Relaxed structures: Fm-3m Al(100) on I-42d ZnGeAs2(100)

8 cells of Al(100) on 1 of ZnGeAs2(100), with [011] along [010]; the film is strained by +0.5% and −0.8% in the plane and +0.3% along its normal. The learned potential PET-MAD placed the film on the substrate, for up to three pairs of terminations. DFT then relaxed up to 6 Å on each side of the interface, with the rest of the substrate held and the rest of the film rigid, and the same atoms of each slab alone.

The interface (48 Al, 32 As, 16 Ge and 16 Zn atoms), relaxed in r2SCAN+rVV10:
112
Lattice="5.655 0 0 0 11.166 0 0 0 48" pbc="T T F"
Ge 5.215 6.124 6.824
Zn 0.009 0.007 8.329
As 1.708 1.556 8.468
As 4.008 9.549 8.627
As 4.843 4.76 8.74
As 0.979 6.553 8.787
Ge 2.759 0.016 10.046
Zn 0.159 2.689 10.005
Zn 2.913 5.554 10.091
Ge 5.576 8.371 10.127
As 4.245 1.413 11.458
As 1.444 4.167 11.5
As 1.402 9.747 11.51
As 4.203 6.988 11.57
Zn 0 0 12.916
Ge 2.828 2.792 12.916
Ge 0 5.583 12.916
Zn 2.828 8.374 12.916
As 1.417 1.396 14.33
As 4.241 4.187 14.326
As 1.41 6.979 14.33
As 4.241 9.77 14.334
Ge 2.828 0 15.744
Zn 0 2.792 15.744
Zn 2.828 5.583 15.744
Ge 0 8.374 15.744
As 4.238 1.396 17.158
As 1.414 4.187 17.161
As 4.245 6.979 17.158
As 1.414 9.77 17.154
Zn 0 0 18.571
Ge 2.828 2.792 18.571
Ge 0 5.583 18.571
Zn 2.828 8.374 18.571
As 1.417 1.396 19.985
As 4.241 4.187 19.982
As 1.41 6.979 19.985
As 4.241 9.77 19.989
Ge 2.828 0 21.399
Zn 0 2.792 21.399
Zn 2.828 5.583 21.399
Ge 0 8.374 21.399
As 4.238 1.396 22.813
As 1.414 4.187 22.816
As 4.245 6.979 22.813
As 1.414 9.77 22.809
Zn 0.014 0.014 24.231
Ge 2.838 2.802 24.215
Ge 5.645 5.576 24.243
Zn 2.807 8.352 24.192
As 1.448 1.415 25.633
As 1.407 6.993 25.628
As 4.232 9.733 25.576
As 4.209 4.191 25.665
Zn 0.037 2.812 27.047
Ge 5.607 8.36 27.036
Ge 2.87 11.137 27
Zn 2.766 5.61 27.095
As 4.423 1.209 28.429
As 1.221 9.967 28.413
As 1.219 4.357 28.52
As 4.45 6.765 28.47
Ge 2.808 2.752 29.444
Zn 2.817 8.355 29.358
Al 4.344 6.896 31.012
Al 1.348 9.815 31.043
Al 4.375 1.23 31.054
Al 1.243 4.32 31.056
Al 1.465 1.393 31.199
Al 4.159 4.126 31.187
Al 1.474 7.035 31.218
Al 4.208 9.696 31.213
Al 5.645 2.771 33.083
Al 2.822 5.575 33.104
Al 5.639 5.585 33.146
Al 0.003 8.36 33.126
Al 2.831 11.143 33.116
Al 2.82 2.774 33.156
Al 2.832 8.359 33.176
Al 0.003 11.131 33.175
Al 1.4 1.375 35.221
Al 4.231 1.383 35.183
Al 1.419 4.168 35.169
Al 4.247 4.174 35.215
Al 1.404 6.954 35.233
Al 4.225 6.973 35.194
Al 1.419 9.746 35.205
Al 4.244 9.765 35.238
Al 2.824 2.777 37.24
Al 5.652 2.777 37.24
Al 2.824 5.568 37.24
Al 5.652 5.568 37.24
Al 2.824 8.36 37.24
Al 5.652 8.36 37.24
Al 2.824 11.151 37.24
Al 5.652 11.151 37.24
Al 1.409 1.379 39.256
Al 4.237 1.379 39.256
Al 1.409 4.171 39.256
Al 4.237 4.171 39.256
Al 1.409 6.962 39.256
Al 4.237 6.962 39.256
Al 1.409 9.754 39.256
Al 4.237 9.754 39.256
Al 2.824 2.774 41.287
Al 5.651 2.774 41.287
Al 2.824 5.565 41.287
Al 5.651 5.565 41.287
Al 2.824 8.357 41.287
Al 5.651 8.357 41.287
Al 2.824 11.148 41.287
Al 5.651 11.148 41.287

The slab of I-42d ZnGeAs2(100) alone (32 As, 16 Ge and 16 Zn atoms), relaxed in r2SCAN+rVV10:
64
Lattice="5.655 0 0 0 11.166 0 0 0 38.4" pbc="T T F"
Ge 5.215 6.124 7.486
Zn 0.009 0.007 8.992
As 1.708 1.556 9.131
As 4.008 9.549 9.289
As 4.843 4.76 9.402
As 0.979 6.553 9.449
Ge 2.759 0.016 10.709
Zn 0.159 2.689 10.668
Zn 2.913 5.554 10.754
Ge 5.576 8.371 10.79
As 4.245 1.413 12.121
As 1.444 4.167 12.162
As 4.203 6.988 12.232
As 1.402 9.747 12.172
Zn 0 0 13.579
Ge 2.828 2.792 13.579
Ge 0 5.583 13.579
Zn 2.828 8.374 13.579
As 1.417 1.396 14.992
As 4.241 4.187 14.989
As 1.41 6.979 14.992
As 4.241 9.77 14.996
Ge 2.828 0 16.406
Zn 0 2.792 16.406
Zn 2.828 5.583 16.406
Ge 0 8.374 16.406
As 4.238 1.396 17.82
As 1.414 4.187 17.824
As 4.245 6.979 17.82
As 1.414 9.77 17.817
Zn 0 0 19.234
Ge 2.828 2.792 19.234
Ge 0 5.583 19.234
Zn 2.828 8.374 19.234
As 1.417 1.396 20.648
As 4.241 4.187 20.644
As 1.41 6.979 20.648
As 4.241 9.77 20.651
Ge 2.828 0 22.061
Zn 0 2.792 22.061
Zn 2.828 5.583 22.061
Ge 0 8.374 22.061
As 4.238 1.396 23.475
As 1.414 4.187 23.479
As 4.245 6.979 23.475
As 1.414 9.77 23.471
Zn 5.582 11.102 24.844
Ge 2.834 2.801 24.897
Ge 0.029 5.603 24.888
Zn 2.79 8.337 24.915
As 1.351 1.351 26.194
As 4.283 4.226 26.31
As 4.193 9.762 26.306
As 1.404 6.958 26.389
Zn 0.1 2.808 27.673
Ge 2.714 11.163 27.655
Zn 3.015 5.704 27.805
Ge 5.569 8.369 27.775
As 3.787 1.808 28.987
As 2.034 3.591 29.054
As 1.165 10 29.181
As 4.539 6.835 29.374
Zn 2.832 8.384 29.516
Ge 2.186 2.053 30.864

The strained slab of Fm-3m Al(100) alone (48 Al atoms), relaxed in r2SCAN+rVV10:
48
Lattice="5.655 0 0 0 11.166 0 0 0 24" pbc="T T F"
Al 1.41 1.376 6.857
Al 4.237 1.376 6.857
Al 1.41 4.168 6.857
Al 4.237 4.168 6.857
Al 1.41 6.959 6.857
Al 4.237 6.959 6.857
Al 1.41 9.751 6.857
Al 4.237 9.751 6.857
Al 2.824 2.772 8.884
Al 5.651 2.772 8.884
Al 2.824 5.564 8.884
Al 5.651 5.564 8.884
Al 2.824 8.355 8.884
Al 5.651 8.355 8.884
Al 2.824 11.147 8.884
Al 5.651 11.147 8.884
Al 1.41 1.377 10.95
Al 4.238 1.377 10.95
Al 1.41 4.168 10.95
Al 4.238 4.168 10.95
Al 1.41 6.96 10.95
Al 4.238 6.96 10.95
Al 1.41 9.751 10.95
Al 4.238 9.751 10.95
Al 2.824 2.773 13.011
Al 5.652 2.773 13.011
Al 2.824 5.564 13.011
Al 5.652 5.564 13.011
Al 2.824 8.356 13.011
Al 5.652 8.356 13.011
Al 2.824 11.147 13.011
Al 5.652 11.147 13.011
Al 1.409 1.375 15.027
Al 4.237 1.375 15.027
Al 1.409 4.167 15.027
Al 4.237 4.167 15.027
Al 1.409 6.958 15.027
Al 4.237 6.958 15.027
Al 1.409 9.749 15.027
Al 4.237 9.749 15.027
Al 2.823 2.769 17.058
Al 5.651 2.769 17.058
Al 2.823 5.561 17.058
Al 5.651 5.561 17.058
Al 2.823 8.352 17.058
Al 5.651 8.352 17.058
Al 2.823 11.144 17.058
Al 5.651 11.144 17.058

The interface (48 Al, 32 As, 16 Ge and 16 Zn atoms), relaxed in r2SCAN+rVV10:
112
Lattice="5.655 0 0 0 11.166 0 0 0 48" pbc="T T F"
As 1.062 0.611 7.042
As 4.942 9.987 7.144
Ge 2.905 10.941 8.539
Ge 0.466 8.264 8.614
Zn 0.352 2.243 8.698
Zn 2.192 6.415 8.893
As 1.391 4.216 9.824
As 4.122 1.42 9.901
As 4.322 7.1 9.878
As 1.526 9.775 10.171
Zn 5.608 0.058 11.341
Ge 2.806 2.842 11.341
Ge 5.593 5.573 11.307
Zn 2.9 8.329 11.434
As 1.417 1.396 12.773
As 4.241 4.187 12.769
As 1.41 6.979 12.773
As 4.241 9.77 12.777
Ge 2.828 0 14.187
Zn 0 2.792 14.187
Zn 2.828 5.583 14.187
Ge 0 8.374 14.187
As 4.238 1.396 15.6
As 1.414 4.187 15.604
As 4.245 6.979 15.6
As 1.414 9.77 15.597
Zn 0 0 17.014
Ge 2.828 2.792 17.014
Ge 0 5.583 17.014
Zn 2.828 8.374 17.014
As 1.417 1.396 18.428
As 4.241 4.187 18.424
As 1.41 6.979 18.428
As 4.241 9.77 18.432
Ge 2.828 0 19.842
Zn 0 2.792 19.842
Zn 2.828 5.583 19.842
Ge 0 8.374 19.842
As 4.238 1.396 21.256
As 1.414 4.187 21.259
As 4.245 6.979 21.256
As 1.414 9.77 21.252
Zn 0 0 22.669
Ge 2.828 2.792 22.669
Ge 0 5.583 22.669
Zn 2.828 8.374 22.669
As 1.417 1.366 24.087
As 4.258 4.188 24.073
As 1.424 6.976 24.084
As 4.258 9.779 24.07
Ge 2.872 0.003 25.505
Zn 5.6 2.749 25.501
Zn 2.888 5.624 25.482
Ge 0.062 8.436 25.473
As 1.571 4.021 26.779
As 4.233 7.158 26.886
As 4.076 1.453 27.013
As 1.441 9.833 26.975
Ge 0.16 5.601 27.856
Zn 0.201 0.377 28.286
Ge 2.06 2.132 28.405
Zn 3.182 8.822 28.456
As 4.528 4.174 29.375
As 1.638 6.845 29.393
Al 3.211 10.924 30.623
Al 2.997 2.502 30.822
Al 0.249 2.623 30.876
Al 0.364 11.014 30.852
Al 3.108 5.441 31.031
Al 0.291 8.255 30.981
Al 3.254 8.26 31.01
Al 0.291 5.431 31.115
Al 4.517 1.23 32.819
Al 1.723 1.184 32.878
Al 1.727 3.978 32.867
Al 4.565 6.814 32.95
Al 1.754 9.628 32.864
Al 4.562 9.675 32.931
Al 4.527 3.983 32.981
Al 1.731 6.851 33.016
Al 3.138 11.014 34.948
Al 0.325 2.596 34.953
Al 3.148 2.609 34.963
Al 0.31 5.4 34.986
Al 3.137 5.414 34.992
Al 0.313 8.224 34.984
Al 3.139 8.233 34.972
Al 0.316 11.004 34.974
Al 1.726 1.23 36.987
Al 4.553 1.23 36.987
Al 1.726 4.021 36.987
Al 4.553 4.021 36.987
Al 1.726 6.813 36.987
Al 4.553 6.813 36.987
Al 1.726 9.604 36.987
Al 4.553 9.604 36.987
Al 0.31 2.624 39.003
Al 3.138 2.624 39.003
Al 0.31 5.415 39.003
Al 3.138 5.415 39.003
Al 0.31 8.207 39.003
Al 3.138 8.207 39.003
Al 0.31 10.998 39.003
Al 3.138 10.998 39.003
Al 1.725 1.226 41.034
Al 4.552 1.226 41.034
Al 1.725 4.018 41.034
Al 4.552 4.018 41.034
Al 1.725 6.809 41.034
Al 4.552 6.809 41.034
Al 1.725 9.601 41.034
Al 4.552 9.601 41.034

The slab of I-42d ZnGeAs2(100) alone (32 As, 16 Ge and 16 Zn atoms), relaxed in r2SCAN+rVV10:
64
Lattice="5.655 0 0 0 11.166 0 0 0 35.84" pbc="T T F"
As 1.062 0.611 6.542
As 4.942 9.987 6.645
Ge 2.905 10.941 8.039
Ge 0.466 8.264 8.115
Zn 0.352 2.243 8.198
Zn 2.192 6.415 8.393
As 1.391 4.216 9.325
As 4.122 1.42 9.402
As 4.322 7.1 9.379
As 1.526 9.775 9.672
Zn 5.608 0.058 10.841
Ge 2.806 2.842 10.841
Ge 5.593 5.573 10.807
Zn 2.9 8.329 10.934
As 1.417 1.396 12.274
As 4.241 4.187 12.27
As 1.41 6.979 12.274
As 4.241 9.77 12.277
Ge 2.828 0 13.687
Zn 0 2.792 13.687
Zn 2.828 5.583 13.687
Ge 0 8.374 13.687
As 4.238 1.396 15.101
As 1.414 4.187 15.105
As 4.245 6.979 15.101
As 1.414 9.77 15.097
Zn 0 0 16.515
Ge 2.828 2.792 16.515
Ge 0 5.583 16.515
Zn 2.828 8.374 16.515
As 1.417 1.396 17.929
As 4.241 4.187 17.925
As 1.41 6.979 17.929
As 4.241 9.77 17.932
Ge 2.828 0 19.342
Zn 0 2.792 19.342
Zn 2.828 5.583 19.342
Ge 0 8.374 19.342
As 4.238 1.396 20.756
As 1.414 4.187 20.76
As 4.245 6.979 20.756
As 1.414 9.77 20.753
Zn 0 0 22.17
Ge 2.828 2.792 22.17
Ge 0 5.583 22.17
Zn 2.828 8.374 22.17
As 1.473 1.314 23.598
As 4.203 4.207 23.557
As 1.426 7.011 23.595
As 4.266 9.759 23.59
Zn 5.573 2.714 24.848
Zn 2.852 5.637 25.03
Ge 0.035 8.434 25.028
Ge 2.93 11.112 25.07
As 1.293 4.152 26.16
As 4.363 6.994 26.442
As 4.192 1.5 26.462
As 1.452 9.79 26.559
Zn 0.648 0.823 27.467
Ge 2.388 2.655 27.709
Zn 2.47 7.808 27.655
Ge 5.588 5.348 27.782
As 3.557 4.391 29.17
As 1.771 6.162 29.291
